Relaxed surfaces of PbRhPd5Mg5 (P4/mmm)

Miller indices refer to the conventional cell with roughly a = 4.5 Å, c = 18.9 Å. A slab's termination, or an adsorbate's site, needn't be the most stable one. Unless it was free, the lattice is the bulk crystal's, which may come from another functional.

A (001) slab (10 Mg, 2 Pb, 10 Pd and 2 Rh atoms), relaxed in r2SCAN:
24
Lattice="4.5194 0 0 0 4.5194 0 0 0 33.482" pbc="T T F"
Pb 2.26 0 7.481
Rh 0 0 9.057
Pd 2.26 2.26 9.079
Mg 0 2.26 10.461
Mg 2.26 0 10.599
Pd 0 0 12.101
Pd 2.26 2.26 12.122
Mg 0 2.26 13.633
Mg 2.26 0 13.664
Pd 0 0 15.193
Pd 2.26 2.26 15.198
Mg 2.26 0 16.749
Mg 0 2.26 16.733
Pd 0 0 18.289
Pd 2.26 2.26 18.284
Mg 2.26 0 19.849
Mg 0 2.26 19.818
Pd 0 0 21.381
Pd 2.26 2.26 21.36
Mg 0 2.26 22.883
Mg 2.26 0 23.021
Rh 0 0 24.425
Pd 2.26 2.26 24.403
Pb 0 2.26 26.001

A (001) slab (10 Mg, 2 Pb, 10 Pd and 2 Rh atoms), relaxed in r2SCAN with the first 12 atoms held:
24
Lattice="4.5194 0 0 0 4.5194 0 0 0 31.7151" pbc="T T F"
Pd 0 0 12.114
Pd 2.26 2.26 12.138
Mg 2.26 0 13.656
Mg 0 2.26 13.656
Pd 0 0 15.2
Pd 2.26 2.26 15.204
Mg 2.26 0 16.741
Mg 0 2.26 16.741
Pd 0 0 18.282
Pd 2.26 2.26 18.278
Mg 2.26 0 19.826
Mg 0 2.26 19.826
Pb 2.26 0 7.167
Pb 0 2.26 7.167
Rh 0 0 9.037
Pd 2.26 2.26 9.08
Mg 2.26 0 10.524
Mg 0 2.26 10.524
Pd 0 0 21.344
Pd 2.26 2.26 21.337
Mg 2.26 0 22.94
Mg 0 2.26 22.94
Rh 0 0 24.173
Pd 2.26 2.26 24.252
